Relaxed structures: Pnma SrRuO3(101) on F-43m BN(100)

1 cell of SrRuO3(101) on 10 of BN(100), with [10-1] along [02-1]; the film is strained by +2.9% and +2.9% in the plane and −3.1% along its normal. The learned potential PET-MAD placed the film on the substrate, for up to three pairs of terminations. DFT then relaxed up to 6 Å on each side of the interface, with the rest of the substrate held and the rest of the film rigid, and the same atoms of each slab alone.

The strained slab of Pnma SrRuO3(101) alone (36 O, 12 Ru and 12 Sr atoms), relaxed in r2SCAN+rVV10:
60
Lattice="-2.5531 7.6592 0 -7.6592 -2.5531 0 0 0 23.04" pbc="T T F"
O -8.41 0.855 6.608
O -2.074 0.855 6.609
O -4.664 2.104 6.608
O -7.201 3.472 6.619
Ru -7.858 -1.056 6.846
Ru -3.957 0.246 6.846
Ru -9.056 2.734 6.846
Ru -5.274 3.996 6.846
O -5.879 -0.496 6.976
O -9.767 4.657 7.006
O -3.345 4.67 6.996
O -5.859 5.959 7.006
Sr -6.508 1.395 8.472
Sr -7.785 5.224 8.48
Sr -4.011 6.667 8.55
Sr -2.736 2.844 8.57
O -8.214 -0.866 8.715
O -3.79 0.61 8.715
O -8.687 2.543 8.715
O -5.457 3.622 8.715
O -5.933 -0.331 10.387
O -9.602 4.695 10.373
O -3.379 4.772 10.355
O -6.014 5.891 10.373
Ru -7.803 -1.106 10.605
Ru -3.972 0.171 10.605
Ru -9.101 2.742 10.605
Ru -5.242 4.028 10.605
O -2.016 0.682 10.856
O -8.567 0.791 10.871
O -4.499 2.148 10.871
O -7.141 3.294 10.88
Sr -7.781 5.212 12.436
O -7.511 -1.248 12.533
O -4.121 -0.118 12.533
Sr -6.496 1.357 12.461
O -9.376 2.881 12.534
O -5.107 4.304 12.534
Sr -2.732 2.829 12.606
Sr -3.999 6.633 12.631
O -8.22 0.878 14.212
O -2.123 1.003 14.21
O -4.83 2.008 14.212
O -7.238 3.584 14.238
Ru -7.801 -1.111 14.434
Ru -3.971 0.166 14.434
Ru -9.077 2.719 14.434
Ru -5.248 3.995 14.434
O -3.257 4.407 14.629
O -5.82 -0.671 14.657
O -9.935 4.56 14.655
O -5.666 5.983 14.655
Sr -6.496 1.357 16.236
O -8.091 -0.973 16.334
O -3.822 0.45 16.334
O -8.779 2.556 16.333
O -5.389 3.686 16.333
Sr -7.764 5.162 16.261
Sr -2.715 2.779 16.431
Sr -4 6.633 16.406

The interface (80 B, 80 N, 36 O, 12 Ru and 12 Sr atoms), relaxed in r2SCAN+rVV10:
220
Lattice="-2.5531 7.6592 0 -7.6592 -2.5531 0 0 0 38.4" pbc="T T F"
B -5.109 0.002 6.726
B -0.003 0.002 6.726
B -7.662 2.555 6.726
B -2.556 2.555 6.726
B -5.109 5.108 6.726
N -7.661 -1.284 7.11
N -5.107 -1.267 7.107
N -7.66 1.286 7.107
N -5.107 1.27 7.11
N -2.554 1.286 7.107
N -7.661 3.823 7.11
N -5.107 3.839 7.107
N -2.554 3.823 7.11
N -5.107 6.376 7.11
N -2.554 6.392 7.107
B -6.383 -1.276 8.014
B -3.828 -1.276 8.014
B -6.382 1.277 8.014
B -3.83 1.277 8.014
B -1.276 1.277 8.014
B -8.935 3.831 8.014
B -6.383 3.83 8.014
B -3.828 3.83 8.014
B -1.277 3.83 8.014
B -3.83 6.383 8.014
N -6.395 0 8.921
N -3.817 0 8.922
N -1.289 0 8.921
N -8.948 2.553 8.921
N -6.37 2.553 8.922
N -3.842 2.553 8.921
N -1.264 2.553 8.922
N -8.923 5.106 8.922
N -6.395 5.106 8.921
N -3.817 5.106 8.922
B -7.658 0.001 9.829
B -5.106 0 9.828
B -2.552 0.001 9.829
B 0 0 9.828
B -7.659 2.553 9.828
B -5.105 2.554 9.829
B -2.553 2.553 9.828
B -7.658 5.107 9.829
B -5.106 5.106 9.828
B -2.552 5.107 9.829
N -7.659 -1.276 10.718
N -5.106 -1.276 10.718
N -7.659 1.276 10.718
N -5.106 1.277 10.718
N -2.553 1.276 10.718
N -7.659 3.83 10.718
N -5.106 3.83 10.718
N -2.553 3.83 10.718
N -5.106 6.383 10.718
N -2.553 6.383 10.718
B -6.383 -1.276 11.621
B -3.83 -1.276 11.621
B -6.383 1.276 11.621
B -3.83 1.276 11.621
B -1.276 1.277 11.621
B -8.936 3.83 11.621
B -6.383 3.83 11.621
B -3.83 3.83 11.621
B -1.276 3.83 11.621
B -3.83 6.383 11.621
N -6.383 0 12.523
N -3.83 0 12.523
N -1.276 0 12.523
N -8.936 2.553 12.523
N -6.383 2.553 12.523
N -3.83 2.553 12.523
N -1.276 2.553 12.523
N -8.936 5.106 12.523
N -6.383 5.106 12.523
N -3.83 5.106 12.523
B -7.659 0 13.426
B -5.106 0 13.426
B -2.553 0 13.426
B 0 0 13.426
B -7.659 2.553 13.426
B -5.106 2.553 13.426
B -2.553 2.553 13.426
B -7.659 5.106 13.426
B -5.106 5.106 13.426
B -2.553 5.106 13.426
N -7.659 -1.276 14.329
N -5.106 -1.276 14.329
N -7.659 1.276 14.329
N -5.106 1.277 14.329
N -2.553 1.276 14.329
N -7.659 3.83 14.329
N -5.106 3.83 14.329
N -2.553 3.83 14.329
N -5.106 6.383 14.329
N -2.553 6.383 14.329
B -6.383 -1.276 15.231
B -3.83 -1.276 15.231
B -6.383 1.276 15.231
B -3.83 1.276 15.231
B -1.276 1.277 15.231
B -8.936 3.83 15.231
B -6.383 3.83 15.231
B -3.83 3.83 15.231
B -1.276 3.83 15.231
B -3.83 6.383 15.231
N -6.383 0 16.134
N -3.83 0 16.134
N -1.276 0 16.134
N -8.936 2.553 16.134
N -6.383 2.553 16.134
N -3.83 2.553 16.134
N -1.276 2.553 16.134
N -8.936 5.106 16.134
N -6.383 5.106 16.134
N -3.83 5.106 16.134
B -7.658 0.007 17.041
B -5.106 -0.003 17.035
B -2.554 -0.001 17.031
B -7.663 2.562 17.035
B -5.106 2.555 17.037
B -2.56 2.563 17.037
B -10.206 5.101 17.035
B -7.658 5.094 17.04
B -5.101 5.084 17.032
B -2.556 5.106 17.045
N -7.635 -1.297 17.938
N -5.095 -1.27 17.931
N -7.677 1.306 17.932
N -5.117 1.259 17.936
N -2.56 1.295 17.939
N -7.658 3.816 17.94
N -5.101 3.82 17.935
N -2.583 3.822 17.944
N -5.092 6.365 17.919
N -2.542 6.4 17.946
B -6.401 1.324 18.834
B -1.262 1.304 18.802
B -6.372 6.328 18.818
B -3.805 6.339 18.83
B -6.325 -1.331 18.879
B -3.861 1.323 18.874
B -8.904 3.848 18.907
B -6.363 3.796 18.853
B -3.866 3.802 18.915
B -1.348 3.899 18.854
N -6.393 2.537 19.747
N -1.295 2.577 19.696
N -6.357 5.089 19.676
N -6.388 -0.015 19.778
N -3.812 -0.033 19.765
N -1.218 0.031 19.756
N -3.955 2.529 19.807
N -9.052 2.577 19.772
N -8.766 5.119 19.802
N -3.807 5.109 19.756
B -2.514 -0.018 19.957
B -7.683 0.063 20.004
B -5.208 2.25 20.529
B -7.49 5.058 20.558
B -2.607 5.383 20.563
O -5.286 1.79 21.834
O -7.391 4.921 21.908
O -2.607 5.852 21.852
Sr -7.915 2.427 22.128
Sr -7.058 -1.598 22.212
O -2.055 2.632 22.256
Sr -4.188 3.92 22.394
Sr -3.258 0.257 22.495
O -5.051 5.823 23.738
O -5.156 -0.663 23.785
O -7.551 0.636 23.775
O -1.158 0.602 23.858
Ru -6.956 5.113 24.034
Ru -5.646 1.297 24.07
Ru -1.809 2.552 24.067
O -6.214 3.212 24.148
Ru -3.093 6.302 24.069
O -8.845 4.353 24.236
O -3.709 1.859 24.393
O -2.553 4.393 24.388
Sr -6.912 -1.344 25.908
Sr -8.163 2.437 25.918
O -5.855 0.945 25.978
O -1.46 2.368 26.028
O -6.725 5.394 25.958
O -3.429 6.549 25.977
Sr -3.098 0.065 26.126
Sr -4.432 3.9 26.066
O -3.787 2.086 27.674
O -6.494 3.091 27.676
O -2.225 4.514 27.676
O -8.903 4.667 27.701
Ru -5.636 1.249 27.897
Ru -1.806 2.525 27.897
Ru -6.912 5.078 27.897
Ru -3.083 6.355 27.897
O -4.777 -0.593 28.119
O -7.484 0.412 28.121
O -1.387 0.537 28.119
O -4.922 5.49 28.093
Sr -6.875 -1.415 29.725
Sr -8.161 2.44 29.7
O -5.486 1.533 29.798
O -2.096 2.663 29.798
O -7.053 4.769 29.797
O -2.784 6.192 29.797
Sr -3.111 0.057 29.87
Sr -4.379 3.862 29.895
O -5.209 -0.764 31.476
O -0.94 0.659 31.476
O -7.618 0.812 31.502
O -5.055 5.89 31.474
Ru -5.627 1.224 31.698
Ru -1.798 2.5 31.698
Ru -6.904 5.053 31.698
Ru -3.074 6.33 31.698
O -3.637 1.635 31.894
O -6.046 3.211 31.919
O -8.752 4.216 31.922
O -2.656 4.341 31.919

The strained slab of Pnma SrRuO3(101) alone (36 O, 12 Ru and 12 Sr atoms), relaxed in r2SCAN+rVV10:
60
Lattice="-2.5531 7.6592 0 -7.6592 -2.5531 0 0 0 23.04" pbc="T T F"
O -5.315 1.467 6.57
O -1.933 2.589 6.584
O -6.959 4.914 6.578
O -2.688 6.333 6.562
Sr -6.735 -1.429 6.824
Sr -8.086 2.629 6.844
Sr -3.012 0.169 6.88
Sr -4.218 3.792 6.884
O -7.433 0.722 8.312
O -4.884 5.838 8.282
O -4.968 -0.66 8.371
O -0.937 0.651 8.372
Ru -5.51 1.277 8.508
Ru -1.679 2.555 8.5
Ru -6.77 5.104 8.498
Ru -2.968 6.372 8.505
O -6.039 3.205 8.699
O -8.68 4.366 8.744
O -2.426 4.442 8.699
O -3.57 1.803 8.762
Sr -6.772 -1.321 10.442
Sr -8.035 2.47 10.438
O -5.658 0.992 10.495
O -1.393 2.418 10.483
O -6.611 5.351 10.483
O -3.243 6.475 10.495
Sr -2.974 0.053 10.594
Sr -4.26 3.908 10.552
O -3.652 2.088 12.183
O -6.359 3.093 12.185
O -2.09 4.516 12.185
O -8.768 4.669 12.211
Ru -5.501 1.25 12.407
Ru -1.671 2.527 12.407
Ru -6.777 5.08 12.407
Ru -2.948 6.357 12.407
O -4.642 -0.592 12.628
O -7.349 0.413 12.631
O -1.252 0.538 12.628
O -4.787 5.492 12.603
Sr -6.74 -1.413 14.235
Sr -8.025 2.442 14.21
O -5.351 1.534 14.308
O -1.961 2.664 14.308
O -6.918 4.771 14.306
O -2.649 6.194 14.306
Sr -2.976 0.059 14.379
Sr -4.244 3.863 14.405
O -5.074 -0.762 15.986
O -0.805 0.661 15.986
O -7.483 0.814 16.011
O -4.92 5.892 15.984
Ru -5.492 1.225 16.207
Ru -1.663 2.502 16.207
Ru -6.769 5.055 16.207
Ru -2.939 6.331 16.207
O -3.502 1.637 16.403
O -5.91 3.213 16.429
O -8.617 4.218 16.431
O -2.52 4.343 16.429
